Relaxed surfaces of Hf2Nb2Fe4Si4Ge3 (I4/mmm)

Miller indices refer to the conventional cell with roughly a = 13.1 Å, c = 5.0 Å. A slab's termination, or an adsorbate's site, needn't be the most stable one. Unless it was free, the lattice is the bulk crystal's, which may come from another functional.

A (100) slab (16 Fe, 12 Ge, 8 Hf, 8 Nb and 16 Si atoms), relaxed in r2SCAN with the first 22 atoms held:
60
Lattice="5.0052 0 0 0 13.048 0 0 0 26.7904" pbc="T T F"
Hf 0 1.81 10.957
Hf 0 11.238 10.957
Ge 0 6.524 11.509
Ge 1.262 0 12.766
Ge 3.743 0 12.766
Nb 2.503 2.475 12.766
Si 0 3.795 12.766
Ge 2.503 5.266 12.766
Ge 2.503 7.782 12.766
Si 0 9.253 12.766
Nb 2.503 10.573 12.766
Ge 0 6.524 14.024
Hf 0 1.81 14.576
Hf 0 11.238 14.576
Fe 1.251 4.548 14.743
Fe 3.754 4.548 14.743
Fe 1.251 8.501 14.743
Fe 3.754 8.501 14.743
Nb 2.503 0 15.241
Si 2.503 2.676 15.442
Si 2.503 10.373 15.442
Si 2.503 6.524 15.495
Ge 2.503 0 7.437
Hf 2.503 4.665 8.148
Hf 2.503 8.383 8.149
Fe 1.268 1.947 8.298
Fe 3.737 1.947 8.298
Fe 1.268 11.101 8.298
Fe 3.737 11.101 8.298
Si 0 3.897 8.719
Si 0 9.151 8.719
Si 0 0 8.803
Nb 0 6.524 8.959
Si 2.503 6.524 10.011
Si 2.503 2.642 10.133
Si 2.503 10.406 10.134
Nb 2.503 0 10.324
Fe 1.249 4.514 10.789
Fe 3.756 4.514 10.789
Fe 1.249 8.534 10.789
Fe 3.756 8.534 10.789
Si 0 0 16.601
Si 0 3.837 16.589
Si 0 9.211 16.589
Nb 0 6.524 16.715
Fe 1.248 1.942 17.347
Fe 3.757 1.942 17.347
Fe 1.248 11.106 17.347
Fe 3.757 11.106 17.347
Hf 2.503 4.762 17.471
Hf 2.503 8.286 17.471
Ge 2.503 0 18.116
Nb 0 4.001 19.113
Nb 0 9.047 19.113
Ge 1.214 6.524 19.243
Ge 3.791 6.524 19.243
Si 2.503 2.878 19.332
Si 2.503 10.17 19.332
Ge 0 1.33 19.476
Ge 0 11.718 19.476
